Relaxed structures: amorphous B47N46C7 at 3.114 g/cm³

A learned potential made each cell by melting and quenching, and DFT then relaxed it at 0 K.

A cell of the glass, at a fixed density (B46C7N46), relaxed in r2SCAN+rVV10:
99
Lattice="8.6783 0 0 0 8.6783 0 0 0 8.6783" pbc="T T T"
B 0.171 2.085 0.426
B 3.225 7.342 0.398
N 3.95 1.891 0.481
N 4.624 8.052 0.482
B 1.89 3.806 0.587
N 1.642 2.304 0.818
C 7.419 8.67 0.793
C 8.658 0.638 1.043
B 6.474 2.651 1.023
N 3.363 4.245 0.975
N 7.903 2.92 1.248
C 5.412 7.338 1.34
B 4.439 0.797 1.385
N 0.981 4.695 1.395
B 8.299 4.236 1.537
B 4.08 3.068 1.556
C 6.74 7.637 1.586
N 5.803 1.386 1.719
N 5.534 3.607 1.74
N 7.286 5.234 1.831
B 1.31 6.031 1.777
N 2.797 6.654 1.752
B 5.9 4.989 1.939
B 7.705 6.547 2.039
C 6.734 0.479 2.066
N 0.731 0.581 2.118
B 3.182 5.213 2.108
B 1.497 1.835 2.219
N 0.348 6.891 2.294
B 4.944 6.351 2.428
N 3.602 0.369 2.541
B 3.114 7.718 2.968
B 5.486 2.954 3.105
B 0.586 8.138 3.067
N 4.064 2.635 3.271
N 1.565 2.605 3.359
N 2.989 4.878 3.449
B 7.013 0.664 3.554
B 4.101 1.096 3.746
N 4.282 6.939 3.685
B 2.712 3.449 3.929
N 1.823 7.923 3.921
N 7.663 2.026 4.058
N 8.079 8.404 4.085
N 5.555 0.476 4.318
C 6.619 3.043 4.294
B 0.541 2.457 4.439
B 5.391 7.664 4.409
N 7.202 4.384 4.521
B 3.688 5.724 4.514
N 6.473 6.721 4.547
B 7.824 7.082 4.588
B 1.94 0.496 4.721
B 6.161 5.33 4.712
B 8.567 4.779 4.895
N 0.236 6.2 4.91
B 1.582 6.75 4.922
N 3.251 0.892 4.993
B 8.114 0.894 5.082
N 4.852 4.939 5.109
N 0.834 1.2 5.341
N 2.264 3.609 5.403
C 0.751 3.664 5.427
N 5.781 2.712 5.465
N 2.781 6.381 5.611
B 5.766 1.228 5.728
B 4.869 3.721 5.866
N 7.128 0.809 6.181
B 3.417 1.112 6.353
B 3.632 6.708 6.713
B 2.622 3.27 6.777
N 4.952 7.35 6.78
B 0.906 1.266 6.86
N 4.759 1.081 6.962
B 0.297 3.627 7.057
B 7.618 8.319 7.117
N 2.355 1.677 7.184
N 4.081 3.549 7.175
N 7.254 6.875 7.213
N 0.39 8.591 7.215
B 5.926 6.415 7.341
B 7.219 1.691 7.511
N 7.902 4.567 7.487
B 8.258 5.952 7.529
N 8.637 2.219 7.587
N 1.686 4.057 7.714
B 1.92 5.498 7.745
B 5.238 8.53 7.764
B 4.774 2.338 7.89
B 6.611 4.185 7.861
N 0.892 6.398 7.898
N 3.274 6.049 8
B 1.231 7.817 7.955
N 6.238 2.742 8.124
N 5.605 5.207 8.098
N 6.794 0.333 8.249
B 4.167 4.794 8.221
N 2.357 8.41 8.604
B 2.562 1.35 8.651

A cell of the glass, at a fixed density (B48C7N46), relaxed in r2SCAN+rVV10:
101
Lattice="8.729 0 0 0 8.729 0 0 0 8.729" pbc="T T T"
N 6.187 7.135 0.387
C 6.258 5.844 0.826
B 5.5 8.318 0.833
B 8.3 4.284 1.01
B 6.664 2.179 1.15
B 0.254 1.882 1.216
B 1.494 6.084 1.163
N 5.615 3.25 1.346
N 3.336 3.98 1.411
N 7.521 5.462 1.381
N 8.611 8.711 1.353
B 1.983 3.61 1.491
N 2.905 6.318 1.53
N 6.307 0.737 1.627
N 3.852 1.53 1.572
N 1.573 2.286 1.579
B 3.808 5.295 1.569
N 2.187 8.506 1.608
N 7.928 2.812 1.731
N 0.99 4.684 1.729
B 3.27 7.648 1.782
B 4.232 2.927 1.879
N 5.224 5.571 1.926
C 0.964 7.802 1.865
B 2.402 1.175 2.055
N 4.625 8.007 2.143
B 7.411 8.692 2.257
B 4.914 0.764 2.41
B 5.666 4.205 2.556
B 7.55 5.815 2.849
B 5.381 6.908 2.937
N 6.936 7.266 3.036
B 0.797 4.661 3.223
B 7.693 3.135 3.272
N 4.66 3.229 3.347
B 1.09 7.13 3.376
N 6.81 4.495 3.462
N 1.819 1.154 3.558
B 5.415 1.892 3.555
N 7.763 0.629 3.71
N 0.218 5.896 3.696
C 6.913 1.927 3.993
N 0.362 3.438 3.992
B 0.469 0.795 4.15
B 1.588 2.488 4.199
N 2.291 7.443 4.204
B 7.483 7.943 4.248
N 2.885 5.07 4.305
B 3.339 6.435 4.35
C 4.955 6.482 4.398
B 3.887 3.917 4.478
B 2.312 0.158 4.69
B 6.121 4.854 4.889
C 2.664 2.988 5.121
C 3.65 0.792 5.316
B 8.526 5.939 5.279
B 2.169 4.457 5.395
N 8.18 7.424 5.353
N 0.891 0.586 5.469
B 6.938 2.012 5.541
B 8.511 3.838 5.514
B 5.326 7.456 5.486
N 5.048 4.047 5.628
N 3.568 2.058 5.656
N 7.425 4.968 5.718
C 4.897 0.241 5.769
N 0.919 4.871 6.043
N 7.969 2.641 6.228
N 5.754 1.406 6.266
B 0.016 8.462 6.323
B 4.778 2.664 6.361
N 5.524 6.898 6.845
B 5.064 5.448 7.146
B 4.52 8.061 7.216
B 7.421 5.041 7.448
N 3.153 7.557 7.433
N 7.351 0.021 7.539
N 3.675 5.183 7.494
B 1.003 4.525 7.625
N 7.887 6.392 7.647
B 6.228 1.022 7.662
B 8.002 2.678 7.734
B 2.798 6.238 7.719
B 6.799 7.337 7.75
N 0.802 8.149 7.658
N 1.967 3.453 7.843
B 2.213 8.542 7.761
N 4.395 2.846 7.905
B 3.323 3.841 7.879
B 0.425 6.779 7.907
N 2.616 1.113 8.031
B 1.629 2.097 8.073
N 6.043 4.842 8.129
N 8.381 4.099 8.173
N 4.979 0.33 8.315
N 6.683 2.29 8.342
N 1.466 5.867 8.295
N 0.241 1.718 8.393
B 8.546 0.256 8.465
B 3.935 1.43 8.606
B 5.662 3.41 8.555

A cell of the glass, at a fixed density (B46C7N46), relaxed in r2SCAN+rVV10:
99
Lattice="8.6783 0 0 0 8.6783 0 0 0 8.6783" pbc="T T T"
N 5.55 2.217 0.124
B 7.147 2.148 0.202
B 5.257 0.868 0.463
B 2.285 4.356 0.638
B 2.209 0.315 0.692
N 5.163 4.694 0.727
N 3.273 3.135 0.809
N 0.981 8.034 0.86
B 0.631 2.513 0.97
B 4.761 3.289 1.002
B 6.777 4.575 1.036
N 2.675 5.923 1.013
N 7.328 5.955 1.105
N 7.022 8.378 1.129
N 4.981 7.021 1.293
B 6.51 7.048 1.3
N 1.073 3.783 1.413
N 8.111 1.765 1.524
B 4.367 5.678 1.594
B 1.709 6.967 1.672
B 8.206 0.192 1.794
C 4.555 0.714 1.831
C 2.958 0.841 1.966
B 2.91 2.364 1.995
B 4.725 8.026 2.32
N 7.185 3.881 2.351
N 5.011 3.08 2.464
B 5.13 1.688 2.926
B 7.696 2.478 2.866
B 1.317 3.683 2.926
N 2.634 3.073 3.134
N 4.636 5.338 3.076
C 1.783 7.412 3.13
B 2.224 0.262 3.245
C 7.491 4.714 3.201
N 8.136 8.465 3.303
C 4.981 4.031 3.381
N 6.585 1.624 3.691
N 0.23 2.809 3.659
N 4.75 7.739 3.709
N 1.533 5.074 3.845
B 0.451 7.666 3.889
B 2.302 6.32 4.045
N 7.67 5.508 4.058
B 4.93 6.358 4.056
B 7.141 0.348 4.162
N 4.335 1.527 4.266
N 1.899 1.077 4.382
B 2.965 2.328 4.352
B 4.288 0.101 4.632
B 0.718 1.866 4.619
N 5.447 3.706 4.587
B 5.612 2.233 4.815
B 0.273 5.588 4.766
B 1.868 4.316 5.049
N 0.304 7.056 5.271
N 2.812 3.383 5.411
N 2.743 6.598 5.4
N 5.169 6.055 5.456
N 6.953 8.587 5.632
B 5.506 4.593 5.739
N 0.697 4.58 5.851
N 0.043 2.026 5.982
N 4.176 8.418 6.04
B 1.588 7.297 6.107
B 7.647 7.252 6.099
C 6.546 5.933 6.206
B 4.027 6.796 6.155
N 5.889 1.809 6.264
B 7.346 1.318 6.401
B 8.636 3.418 6.394
B 5.553 0.27 6.481
B 3.285 3.542 6.751
N 1.478 0.062 6.883
N 4.795 3.989 6.97
B 3.069 0.397 7.09
B 1.18 5.145 7.244
B 0.611 1.218 7.35
N 3.54 1.912 7.301
B 5.046 2.495 7.335
N 1.605 6.56 7.451
N 6.324 5.853 7.569
N 4.12 6.364 7.648
N 7.999 7.454 7.646
C 8.132 3.933 7.744
N 7.733 1.141 7.84
N 2.245 4.143 7.756
N 8.596 5.13 7.914
B 5.077 5.162 7.947
B 0.762 7.684 8.016
N 5.627 8.562 7.97
B 2.616 2.556 8.27
B 7.591 6.129 8.291
B 2.82 6.672 8.281
B 7.133 8.498 8.315
N 3.198 8.254 8.428
B 4.599 7.567 8.495
N 1.396 1.757 8.579
N 7.304 3.572 8.664

A cell of the glass, at a fixed density (B48C7N46), relaxed in r2SCAN+rVV10:
101
Lattice="8.729 0 0 0 8.729 0 0 0 8.729" pbc="T T T"
B 5.143 3.131 0.034
B 1.404 0.836 0.178
N 1.551 3.569 0.293
N 0.076 1.231 0.428
B 6.784 4.83 0.443
N 4.165 2.254 0.518
N 3.665 4.889 0.456
N 5.835 6.153 0.545
B 0.118 6.151 0.629
N 7.944 7.491 0.674
B 2.275 7.189 0.798
N 6.08 3.689 0.922
B 6.427 0.898 1.048
B 2.714 4.017 1.028
B 4.345 8.423 1.059
B 0.459 3.839 1.241
N 8.124 4.966 1.203
B 4.482 5.833 1.265
N 1.652 8.613 1.276
N 1.363 6.265 1.442
N 3.682 7.15 1.424
B 6.584 7.177 1.43
B 0.077 8.65 1.369
N 5.78 8.484 1.64
B 3.997 2.239 1.96
N 3.774 0.676 2.146
N 6.941 1.779 2.065
B 6.332 3.115 2.268
N 2.964 3.462 2.397
N 0.614 3.243 2.508
B 2.414 0.266 2.557
B 7.833 5.295 2.653
B 1.846 2.69 2.841
N 4.542 5.537 2.795
B 1.33 6.488 2.814
N 6.871 6.499 2.793
N 8.438 8.66 2.921
N 5.016 2.88 3.018
B 3.705 6.982 3.018
B 5.045 0.304 3.069
B 7.644 1.176 3.075
N 7.291 4.018 3.285
B 4.028 4.253 3.389
N 1.986 1.395 3.522
N 2.268 7.369 3.509
N 0.222 5.949 3.568
B 7.892 7.31 3.586
B 5.774 5.841 3.71
B 8.591 3.306 3.796
C 4.959 1.745 3.954
C 4.635 7.866 3.991
B 0.678 0.855 4.097
N 8.244 1.882 4.23
C 6.502 4.477 4.346
B 3.366 1.449 4.553
N 3.669 4.822 4.816
N 5.324 6.786 4.818
B 0.683 5.365 4.876
N 0.597 3.97 5.038
N 7.595 7.502 4.999
B 2.038 7.589 5.063
B 3.956 8.722 5.148
B 5.856 1.528 5.197
N 1.017 0.046 5.257
N 6.662 3.784 5.418
B 7.391 2.12 5.482
B 4.169 6.174 5.638
N 3.14 2.481 5.698
B 3.067 3.964 5.7
B 6.432 7.272 5.668
N 1.131 6.447 5.809
B 0.021 7.761 5.804
N 3.265 7.618 5.907
N 5.06 0.765 6.144
B 0.401 3.514 6.558
B 0.733 0.686 6.656
B 4.334 2.112 6.69
N 8.377 2.098 6.709
B 6.228 3.912 6.791
B 2.519 2.147 7.021
N 2.584 4.466 6.995
N 4.579 5.818 7.064
N 8.605 8.307 7.111
C 1.436 6.261 7.244
N 6.343 7.47 7.168
N 5.214 3.143 7.309
C 8.391 4.734 7.303
B 2.982 8.123 7.338
B 5.537 0.144 7.439
C 2.088 0.78 7.553
C 1.743 3.436 7.556
N 7.134 4.61 7.689
B 3.619 5.058 7.79
B 5.548 6.455 7.838
N 0.379 5.714 7.899
N 2.223 7.04 7.993
B 7.551 8.013 7.99
B 7.92 1.537 8.053
B 3.675 1.38 8.173
N 4.242 8.673 8.237
N 6.645 0.852 8.317

A cell of the glass, at a fixed density (B46C7N46), relaxed in r2SCAN+rVV10:
99
Lattice="8.6783 0 0 0 8.6783 0 0 0 8.6783" pbc="T T T"
B 8.463 2.231 0.005
B 1.548 7.861 0.048
N 1.963 0.511 0.136
N 5.38 0.663 0.304
N 7.312 7.063 0.465
N 2.256 3.939 0.648
C 3.271 4.985 0.613
B 8.622 6.075 0.669
B 7.579 8.631 0.744
B 3.274 2.592 0.807
N 4.811 7.083 0.822
B 6.063 6.411 0.941
B 1.862 1.578 1.05
N 0.936 7.104 1.081
B 7.114 4.132 1.331
N 5.986 5.079 1.33
N 0.532 2.307 1.355
B 4.631 4.548 1.432
N 4.563 3.095 1.519
N 8.502 4.862 1.647
B 5.759 0.915 1.747
B 1.097 3.731 1.67
B 3.812 6.84 1.768
N 7.29 0.624 1.945
C 5.622 2.44 1.892
N 3.507 5.418 2.066
B 8.002 1.845 2.33
B 1.573 7.112 2.301
N 2.879 7.753 2.346
N 6.801 3.065 2.428
B 3.456 0.249 2.816
N 4.85 0.419 2.847
N 1.822 3.613 3.034
B 8.437 5.48 3.09
B 2.455 5.04 3.232
N 1.296 6.065 3.308
B 2.837 2.54 3.464
N 7.385 6.51 3.487
N 2.462 1.083 3.732
N 0.02 1.817 3.702
B 0.996 0.72 3.831
N 4.067 2.899 3.919
B 6.774 3.661 3.913
B 0.637 3.234 3.963
N 8.2 4.278 3.975
B 6.071 6.135 3.973
B 7.751 7.816 3.971
N 0.52 8.13 4.157
B 5.387 8.589 4.177
N 5.015 7.058 4.284
N 6.848 0.068 4.477
N 5.794 4.753 4.457
N 3.207 5.178 4.621
B 1.321 6.952 4.612
B 7.527 1.342 4.716
B 4.332 4.144 4.678
B 3.759 6.635 4.712
N 6.492 2.466 4.863
B 4.95 2.195 4.954
B 3.024 0.668 5.154
N 2.716 7.6 5.202
N 4.572 0.756 5.271
N 1.125 3.508 5.36
B 8.648 4.58 5.372
B 2.085 4.724 5.673
N 0.909 5.856 5.684
N 4.448 3.264 5.994
B 6.258 5.108 5.962
N 8.27 1.516 6.088
N 2.334 1.546 6.314
B 0.946 2.318 6.317
B 7.096 2.684 6.268
N 7.549 4.247 6.31
B 4.991 0.367 6.687
B 2.843 7.566 6.682
B 3.28 2.856 6.797
C 6.037 6.362 6.918
N 8.323 7.522 6.851
N 2.622 4.327 7.029
C 0.647 6.497 6.982
B 8.287 0.34 7.051
B 5.296 3.87 7.054
C 5.039 5.383 7.15
N 5.854 7.802 7.17
N 3.76 8.442 7.381
N 1.818 7.119 7.484
N 0.638 2.994 7.647
B 8.165 4.143 7.645
B 7.125 7.173 7.609
B 2.874 0.932 7.717
C 6.219 2.774 7.653
B 3.654 5.188 7.772
C 5.276 1.568 7.905
B 1.534 4.125 8.03
N 0.347 5.389 8.012
N 3.734 2.147 8.077
N 8.116 0.789 8.366
B 4.868 8.099 8.468
N 7.281 3.321 8.645

A cell of the glass, at a fixed density (B48C7N46), relaxed in r2SCAN+rVV10:
101
Lattice="8.729 0 0 0 8.729 0 0 0 8.729" pbc="T T T"
N 1.449 6.56 0.113
N 6.721 0.539 0.252
B 6.627 7.668 0.332
N 6.62 4.826 0.525
B 1.473 5.128 0.471
N 2.898 4.673 0.571
B 2.928 3.163 0.697
N 4.205 1.191 0.773
B 4.668 2.656 0.763
B 8.65 3.031 0.789
B 6.376 3.435 0.757
N 0.298 4.43 0.807
N 7.916 6.95 0.774
N 2.009 0.114 0.943
B 4.183 7.116 0.862
B 0.856 0.931 1.098
B 5.354 0.377 1.18
B 7.669 5.488 1.249
N 5.476 7.581 1.257
B 1.925 7.427 1.417
B 2.94 1.029 1.678
B 7.199 1.106 1.687
N 7.447 2.627 1.674
B 3.626 5.38 1.711
N 2.105 2.409 1.78
N 8.484 0.423 1.935
C 3.213 6.809 1.997
C 8.467 7.737 2.14
B 4.877 3.464 2.171
N 4.794 4.886 2.287
N 5.972 0.667 2.498
N 0.98 7.283 2.538
B 6.062 7.832 2.683
N 7.335 5.729 2.791
N 3.544 0.518 2.957
C 7.453 7.232 3.043
B 7.899 2.781 3.193
B 1.523 2.887 3.18
B 3.748 7.615 3.235
B 5.606 5.63 3.285
N 0.185 3.688 3.387
B 2.265 5.276 3.373
C 1.077 6.135 3.36
B 4.936 1.121 3.51
N 4.789 2.742 3.505
B 8.575 5.092 3.499
N 5.145 7.142 3.597
N 2.571 4.013 3.755
B 2.412 0.266 3.853
C 1.374 1.48 4.065
N 7.66 1.807 4.288
B 3.517 3.114 4.265
C 0.032 1.013 4.37
N 2.81 7.754 4.409
B 5.484 3.534 4.61
N 5.632 4.903 4.554
B 7.949 7.287 4.559
N 0.283 6.058 4.66
N 5.159 0.527 4.823
B 5.433 7.798 4.966
N 8.7 8.541 5.01
B 2.092 1.53 5.434
N 3.289 2.377 5.524
N 6.786 7.063 5.489
B 3.111 7.073 5.579
B 5.798 5.808 5.708
B 4.751 1.43 5.839
N 5.681 2.755 5.808
B 7.18 2.307 5.856
N 4.565 6.981 5.944
B 0.937 5.753 6.085
N 8.085 3.498 6.329
B 0.589 8.612 6.306
N 1.534 4.223 6.447
N 2.074 6.68 6.468
N 1.569 0.865 6.577
C 0.663 3.279 6.657
B 2.908 3.453 6.753
B 7.62 4.731 6.847
N 7.146 1.283 6.856
N 6.19 4.921 6.887
B 7.36 7.162 6.858
B 5.369 3.674 6.989
N 4.003 4.303 7.02
N 8.424 5.916 7.082
N 4.67 0.723 7.199
B 4.805 7.642 7.274
B 1.279 2.013 7.527
N 8.504 8.144 7.456
B 6.035 1.35 7.784
B 2.446 6.865 7.816
N 6.167 7.093 7.817
B 7.954 0.799 7.94
N 2.697 2.445 7.997
B 3.674 1.281 8.123
B 4.07 5.057 8.213
B 5.796 5.532 8.234
N 3.737 7.263 8.234
N 5.673 2.784 8.303
B 0.1 6.908 8.309
N 0.278 1.782 8.656
